Relaxed structures: Hf3Lu on amorphous ZrO2

The learned potential PET-MAD made the oxide and the electrode by melting and quenching. DFT then relaxed the atoms toward forces of 0.1 eV/Å.

A periodic stack of oxide and electrode (Hf38Lu12O84Zr42), relaxed in r2SCAN:
176
Lattice="10.5 0 0 0 10.5 0 0 0 25.2588" pbc="T T T"
Zr 6.543 8.329 0.074
O 0.141 8.417 0.25
Zr 7.967 1.532 0.334
Zr 4.04 10.46 0.363
Zr 3.632 3.34 0.529
O 0.216 5.091 0.733
O 7.365 3.49 0.912
O 7.381 10.086 0.923
O 1.789 2.584 0.983
O 5.97 6.581 1.196
O 9.731 2.427 1.282
Zr 9.871 6.725 1.288
O 2.448 7.398 1.357
O 4.853 8.879 1.404
O 2.242 10.428 1.39
O 4.775 1.446 1.56
O 3.908 4.851 1.864
O 10.287 10.355 2.002
Zr 4.199 7.029 2.217
O 8.55 5.38 2.349
Zr 1.346 8.701 2.349
O 8.334 7.938 2.486
O 7.607 1.491 2.626
Zr 0.899 1.642 2.558
Zr 8.498 3.401 2.757
Zr 8.339 9.901 2.781
O 2.742 2.498 3.381
O 0.12 7.165 3.432
Zr 5.579 1.053 3.486
O 10.246 2.904 3.772
O 2.773 8.113 3.848
O 6.544 9.792 3.837
O 5.684 3.105 3.925
Zr 3.871 4.247 3.851
O 4.927 6.114 3.98
Zr 8.636 6.533 4.051
O 1.268 0.274 4.2
O 2.121 5.185 4.165
O 3.986 0.192 4.447
O 8.155 4.35 4.692
O 8.961 10.223 4.73
Zr 2.651 1.611 5.245
Zr 1.352 6.632 5.189
O 7.407 7.608 5.286
O 6.316 1.158 5.61
Zr 3.321 9.03 5.63
O 3.571 3.31 5.748
O 9.781 6.342 5.743
Zr 6.753 3.141 5.845
Zr 10.041 3.775 5.865
Zr 5.552 6.773 5.903
Zr 7.186 9.787 5.946
Zr 0.089 10.333 5.957
O 0.797 1.954 6.203
O 3.307 6.823 6.181
O 1.292 8.599 6.258
O 8.583 2.405 6.391
O 5.592 4.795 6.487
O 5.214 8.836 6.478
O 2.834 0.222 6.784
O 1.125 5.006 6.757
O 9.087 9.256 7.008
Lu 3.294 4.769 7.256
Hf 8.594 7.234 7.391
Hf 0.816 1.798 8.343
Hf 8.536 2.681 8.444
Hf 6.545 5.13 8.393
Lu 3.917 0.515 8.623
Hf 5.754 8.066 8.563
Hf 0.184 4.842 8.705
Lu 1.513 8.176 8.773
Hf 9.396 10.087 8.932
Hf 5.969 2.735 9.895
Hf 2.72 3.162 10.085
Hf 4.053 5.944 10.069
Hf 9.368 7.42 10.389
Hf 6.855 10.195 10.375
Hf 1.562 0.263 10.86
Hf 3.875 8.813 10.946
Lu 8.399 4.582 11.184
Hf 10.066 2.112 11.316
Hf 1.187 5.577 11.338
Lu 6.379 7.103 11.43
Hf 4.568 1.091 11.699
Hf 1.09 8.197 12.317
Lu 5.138 4.127 12.479
Hf 9.086 9.792 12.528
Hf 7.401 1.802 12.655
Hf 3.56 6.618 13.022
Lu 2.113 3.133 13.164
Lu 6.066 9.488 13.57
Lu 8.457 6.87 13.823
Hf 2.999 9.487 14.116
Hf 0.386 0.879 14.199
Hf 9.45 3.474 14.246
Lu 0.979 5.909 14.576
Hf 4.624 1.559 14.749
Hf 6.668 4.257 15.144
Hf 5.488 7.036 15.292
Hf 0.047 8.818 15.317
Hf 3.768 4.518 15.387
Hf 7.804 0.381 15.562
Hf 9.099 5.465 16.531
Hf 2.773 7.499 16.533
Hf 2.412 0.414 16.596
Hf 1.043 3.375 16.702
Hf 5.018 9.562 16.881
Hf 8.491 2.802 17.056
Hf 7.939 8.272 17.061
Hf 10.238 0.596 17.232
Lu 4.913 2.374 17.569
Lu 6.041 5.775 18
O 8.167 6.452 18.221
O 2.521 6.785 18.398
O 1.541 3.937 18.74
O 5.021 4.096 18.851
Zr 7.569 0.308 19.021
O 5.247 9.561 18.967
Zr 0.764 5.945 19.065
O 7.973 8.824 19.077
O 8.306 2.515 19.157
O 9.905 0.453 19.339
O 5.888 1.54 19.415
O 3.339 2.176 19.379
Zr 10.373 2.824 19.535
Zr 3.871 7.968 19.487
O 10.307 7.665 19.819
Zr 4.118 0.469 20.037
Zr 6.669 3.396 20.034
Zr 3.317 4.054 20.049
O 4.983 6.425 19.952
Zr 8.349 7.128 20.227
O 9.924 4.76 20.271
Zr 0.584 9.568 20.327
O 7.342 5.286 20.588
O 2.053 5.55 20.713
O 2.178 8.292 20.689
O 2.152 0.306 21.211
O 7.617 0.142 21.292
O 6.769 7.814 21.414
O 4.452 9.142 21.389
O 10.008 2.376 21.52
O 5.106 4.052 21.5
O 7.466 2.725 21.791
O 2.567 3.343 21.874
O 4.728 1.247 21.952
Zr 5.793 6.103 22.062
Zr 8.97 4.353 22.165
O 9.096 6.603 22.162
O 10.142 9.667 22.173
Zr 6.274 9.608 22.362
Zr 8.909 1.116 22.608
O 3.759 6.606 22.628
Zr 2.856 8.437 22.596
Zr 2.607 1.539 22.736
Zr 2.022 5.371 22.761
Zr 5.714 2.732 23.072
O 1.236 7.286 23.13
O 0.172 4.676 23.191
O 7.155 4.791 23.182
Zr 9.595 7.955 23.543
O 7.772 8.941 23.636
O 6.919 1.25 23.831
O 0.996 1.636 23.872
O 5.974 6.872 23.945
O 9.013 2.893 23.964
O 2.53 9.955 24.008
O 5.207 9.49 24.163
O 3.986 1.766 24.335
O 2.442 4.236 24.428
O 9.338 0.396 24.553
O 5.22 4.032 24.617
Zr 0.358 3.441 24.912
O 8.408 6.798 25.044
Zr 0.7 10.352 25.076
Zr 6.851 5.242 25.189

A periodic stack of oxide and electrode (Hf38Lu12O84Zr42), relaxed in r2SCAN:
176
Lattice="10.5 0 0 0 10.5 0 0 0 25.12" pbc="T T T"
Zr 1.961 5.601 0.021
Zr 6.312 6.007 0.002
Zr 7.916 9.193 0.088
O 4.237 10.145 0.135
Zr 7.818 2.429 0.239
O 2.791 7.505 0.286
O 0.37 1.002 0.548
O 5.841 1.649 0.771
Zr 1.99 2.213 0.816
O 6.596 4.115 0.875
O 4.516 5.647 0.907
O 8.179 0.525 1.026
O 6.016 8.467 1.223
O 7.773 6.463 1.382
O 0.175 6.197 1.505
Zr 4.803 3.531 1.693
O 2.248 4.138 1.659
Zr 4.067 7.542 1.913
O 9.092 8.861 1.86
Zr 5.175 0.203 2.139
Zr 9.032 4.932 2.122
O 3.525 1.576 2.164
O 8.742 2.781 2.172
Zr 9.85 0.503 2.302
O 3.635 9.389 2.564
O 1.096 1.877 2.815
Zr 0.243 7.636 2.893
Zr 7.272 7.889 2.915
O 0.848 9.647 2.91
O 2.366 6.934 3.018
O 5.979 2.361 3.171
O 5.469 6.788 3.262
O 6.67 9.861 3.296
O 10.461 4.46 3.52
O 4.096 4.08 3.584
Zr 1.811 3.868 3.696
O 9.013 6.949 3.683
Zr 2.396 0.281 3.804
O 7.526 4.624 3.792
O 9.026 0.854 4.09
Zr 7.926 2.612 4.182
O 4.507 0.435 4.335
O 2.646 2.324 4.88
Zr 4.748 2.498 4.874
Zr 2.832 7.084 5.005
O 6.913 7.899 4.974
Zr 6.224 5.739 5.077
O 2.718 9.083 5.119
O 0.548 7.431 5.249
Zr 6.166 10.006 5.316
O 1.016 0.501 5.442
O 6.633 1.522 5.493
O 2.084 5.16 5.463
O 9.075 2.777 5.936
O 4.534 6.556 5.886
Zr 8.92 7.846 5.891
O 5.417 4.007 6.128
Zr 9.496 0.583 6.259
O 7.729 5.946 6.397
O 7.94 9.738 6.408
Hf 1.259 9.161 6.638
Hf 2.084 1.723 6.84
O 4.164 1.471 6.945
Hf 0.675 5.96 6.971
O 5.46 9.346 7.095
Lu 3.723 5.263 7.396
Hf 9.641 3.25 7.789
Lu 5.54 2.74 8.198
Zr 3.95 10.176 8.204
Hf 7.845 5.979 8.414
Hf 7.129 9.262 8.397
Hf 0.38 0.623 9.043
Hf 9.827 8.087 9.076
Hf 2.052 7.349 9.186
Hf 2.277 3.281 9.493
Hf 8.155 1.6 9.713
Hf 0.002 5.223 9.8
Hf 5.164 5.442 10.245
Hf 4.278 8.169 10.589
Lu 5.893 0.135 10.872
Hf 2.572 0.628 10.97
Hf 7.281 7.562 11.111
Hf 10.498 2.523 11.374
Lu 7.685 4.33 11.427
Hf 4.7 2.853 11.467
Hf 9.153 9.999 11.511
Lu 2.475 5.399 11.858
Hf 1.318 8.644 12.015
Hf 9.944 6.46 12.424
Hf 5.12 6.706 13.124
Hf 4.045 9.663 13.104
Hf 7.622 1.7 13.188
Lu 2.507 2.542 13.513
Hf 10.493 0.946 13.786
Hf 6.912 9.014 13.931
Hf 9.974 3.848 14.129
Hf 5.495 3.971 14.18
Hf 9.77 8.671 14.443
Hf 7.889 5.962 14.458
Lu 2.017 7.034 14.757
Hf 5.235 1.147 15.095
Hf 2.176 10.346 15.22
Hf 4.648 8.872 15.854
Hf 8.078 0.275 16.04
Hf 7.503 3.24 16.207
Hf 5.531 6.242 16.22
Lu 2.823 3.984 16.351
Lu 0.148 2.014 17.003
Lu 10.124 5.573 17.006
Hf 8.029 7.965 17.001
Hf 0.451 9.033 17.196
Lu 3.328 0.078 18.02
O 7.255 9.81 17.961
Lu 2.885 6.857 18.063
O 6.888 3.211 18.212
O 5.161 6.193 18.327
Zr 6.322 1.123 18.378
O 3.084 4.48 18.419
O 4.484 2.166 18.936
Zr 5.194 4.247 18.935
Zr 5.547 8.215 19.134
O 0.258 10.029 19.119
O 0.138 2.508 19.152
O 9.668 4.83 19.176
O 7.59 7.695 19.187
Zr 8.762 9.645 19.534
O 5.074 10.212 19.499
Zr 1.347 4.327 19.621
O 1.427 6.333 19.64
Zr 8.483 2.912 19.656
O 3.543 7.738 19.982
O 2.576 0.014 20.128
O 7.099 4.747 20.197
Zr 8.674 6.275 20.183
Zr 1.456 8.506 20.222
Zr 0.818 1.116 20.575
O 9.128 1.042 20.682
O 2.445 2.537 20.685
Zr 4.18 1.208 20.766
O 6.458 1.967 20.759
O 9.864 8.022 20.773
O 4.526 4.763 20.897
O 5.732 7.38 21.147
O 7.368 9.733 21.283
O 0.981 4.452 21.695
Zr 3.846 6.565 21.771
O 0.666 9.949 21.848
O 8.439 3.359 21.887
Zr 6.221 3.876 21.968
O 9.146 6.055 22.188
O 2.043 7.7 22.168
Zr 7.756 1.085 22.266
O 0.588 2.065 22.402
O 4.361 2.538 22.391
O 4.461 10.295 22.484
Zr 6.109 8.753 22.597
Zr 2.398 3.291 22.754
Zr 10.493 7.811 22.84
Zr 9.884 4.349 23.122
O 3.016 5.224 23.331
O 6.124 5.241 23.311
O 4.455 7.71 23.366
O 6.59 2.426 23.516
Zr 0.31 0.451 23.689
O 9.274 9.274 23.731
O 9.004 1.528 23.82
O 6.735 10.375 23.846
O 2.429 1.091 23.971
O 0.417 6.167 23.97
O 7.118 7.685 24.01
Zr 3.057 9.101 23.979
Zr 4.805 1.3 24.112
O 1.123 9.079 24.25
O 1.171 3.648 24.438
O 3.808 2.94 25.018
O 8.979 4.182 24.987

A periodic stack of oxide and electrode (Hf38Lu12O84Zr42), relaxed in r2SCAN:
176
Lattice="10.5 0 0 0 10.5 0 0 0 25.1465" pbc="T T T"
Zr 8.967 8.474 0.224
Zr 3.823 7.092 0.378
Zr 10.078 3.692 0.515
Zr 7.122 5.377 0.486
O 2.786 0.144 0.556
O 1.446 2.518 0.57
O 5.007 8.81 0.685
O 8.508 2.107 0.817
O 1.022 4.973 1.106
O 2.141 7.939 1.093
Zr 6.407 2.202 1.194
O 5.242 5.917 1.188
O 7.592 7.287 1.161
O 0.393 10.476 1.468
O 3.502 3.687 1.604
O 10.112 7.586 1.71
O 8.764 4.967 1.8
O 8.077 9.742 1.853
O 5.279 0.761 2.067
O 6.415 4.025 2.204
Zr 2.175 9.648 2.247
Zr 9.274 0.836 2.374
Zr 1.263 6.4 2.419
Zr 6.073 9.356 2.408
Zr 1.924 2.834 2.585
O 10.258 2.832 2.598
O 3.37 6.51 2.733
Zr 4.545 4.81 2.902
Zr 8.596 7.085 3.088
O 7.624 1.912 3.184
O 4.004 9.346 3.397
O 2.159 0.99 3.487
Zr 8.318 3.845 3.453
O 6.641 7.869 3.596
O 1.93 4.459 3.674
O 1.59 8.293 3.841
O 10.391 6.114 3.907
O 4.215 2.819 4.107
O 9.601 0.675 4.337
O 7.801 5.649 4.254
O 6.329 10.365 4.377
Zr 4.361 0.76 4.502
O 8.979 8.28 4.727
O 4.669 5.466 4.849
Zr 3.549 7.496 4.778
O 6.911 3.474 5.138
O 9.353 3.477 5.274
Zr 0.881 0.827 5.434
Zr 7.865 1.51 5.407
Zr 0.7 4.624 5.403
Zr 7.08 8.645 5.521
O 2.052 6.204 5.624
Zr 0.422 7.688 5.579
O 5.08 8.307 5.829
O 2.909 0.191 5.868
Zr 4.982 3.704 5.94
O 1.263 2.705 6.095
O 5.352 1.607 6.179
Zr 7.94 5.068 6.323
O 9.801 6.096 6.38
O 0.375 9.578 6.368
O 7.587 10.293 6.676
O 7.214 7.392 7.263
Hf 9.98 2.722 7.428
O 3.622 4.046 7.431
O 6.24 4.528 7.458
Hf 2.276 9.545 7.548
Lu 2.588 6.026 7.796
Lu 5.042 7.905 7.93
Lu 9.416 10.087 7.972
Lu 5.99 0.734 8.08
Hf 10.198 5.621 8.399
Lu 2.586 2.478 8.519
Hf 7.84 3.867 8.891
Hf 5.011 4.59 9.304
Hf 7.692 7.083 9.357
Hf 1.129 7.97 9.948
Hf 1.027 0.328 10.164
Hf 8.31 1.415 10.238
Hf 3.697 9.986 10.199
Hf 10.382 3.326 10.384
Hf 5.357 2.058 10.937
Hf 2.213 4.838 10.915
Lu 4.214 7.093 10.948
Hf 6.48 9.796 10.888
Hf 7.372 4.352 11.632
Hf 9.844 6.078 11.567
Hf 9.246 9.146 11.569
Hf 2.506 2.029 12.129
Lu 7.066 7.285 12.589
Hf 4.57 4.452 12.661
Hf 2.05 8.819 12.778
Hf 7.585 1.473 12.924
Hf 4.674 0.243 13.334
Hf 10.363 3.661 13.266
Hf 1.979 5.816 13.652
Lu 0.14 0.488 13.797
Hf 9.909 7.624 14.29
Hf 7.681 5.044 14.623
Lu 4.617 7.992 14.746
Hf 5.631 2.709 14.809
Hf 7.786 9.7 14.819
Hf 2.382 3.156 14.945
Hf 8.775 2.319 15.341
Hf 2.655 0.041 15.703
Hf 1.843 7.551 15.811
Hf 10.472 4.874 16.053
Hf 4.567 5.196 16.332
Hf 5.428 0.06 16.569
Hf 10.322 9.468 16.831
Hf 4.106 2.566 17.301
Hf 7.12 3.803 17.273
Lu 7.934 7.221 17.273
Lu 0.778 2.129 17.472
Lu 8.161 0.889 17.885
Zr 3.612 7.983 18.018
O 0.242 4.365 18.25
O 1.724 6.854 18.165
O 9.717 8.161 18.309
O 4.135 6.03 18.39
O 4.742 9.66 18.366
Zr 2.366 4.783 18.491
O 7.866 5.385 18.737
O 6.397 7.554 18.835
O 2.582 2.568 18.899
Zr 3.169 0.463 19.183
O 8.039 2.774 19.188
Zr 5.857 5.619 19.393
Zr 0.675 7.714 19.733
O 2.457 9.012 19.697
O 7.512 0.281 19.817
Zr 9.289 4.345 19.805
Zr 6.152 9.268 19.854
Zr 6.371 1.985 20.314
O 4.831 0.708 20.453
Zr 10.38 0.772 20.506
O 5.949 3.947 20.577
O 2.789 4.657 20.558
O 10.263 6.091 20.578
O 0.143 2.857 20.714
O 1.915 0.857 20.921
O 10.358 9.227 20.902
O 4.744 8.481 21.037
O 7.369 8.404 21.374
Zr 2.045 2.953 21.488
O 5.229 6.072 21.637
O 2.01 7.308 21.588
O 8.412 4.737 21.776
Zr 2.909 9.137 21.934
O 8.981 0.67 22.022
O 6.893 2.308 22.296
Zr 3.215 5.813 22.375
Zr 8.935 9.153 22.435
Zr 6.263 4.336 22.595
O 1.299 4.638 22.731
Zr 10.012 5.664 22.718
O 4.148 3.874 22.796
Zr 5.875 7.888 22.773
O 4.633 9.897 23.063
O 2.25 2.051 23.333
O 1.629 9.831 23.295
O 3.86 7.583 23.445
O 9.823 7.568 23.501
Zr 8.191 1.586 23.762
O 6.455 6.093 23.806
O 7.434 8.67 23.905
O 10.082 2.349 24.005
O 9.482 10.245 24.343
O 9.171 5.053 24.442
Zr 0.983 0.722 24.532
O 3.122 5.478 24.499
Zr 3.121 3.423 24.648
O 6.875 3.566 24.591
Zr 4.662 0.164 24.833
O 6.684 0.697 24.865
O 4.646 2.21 25.032
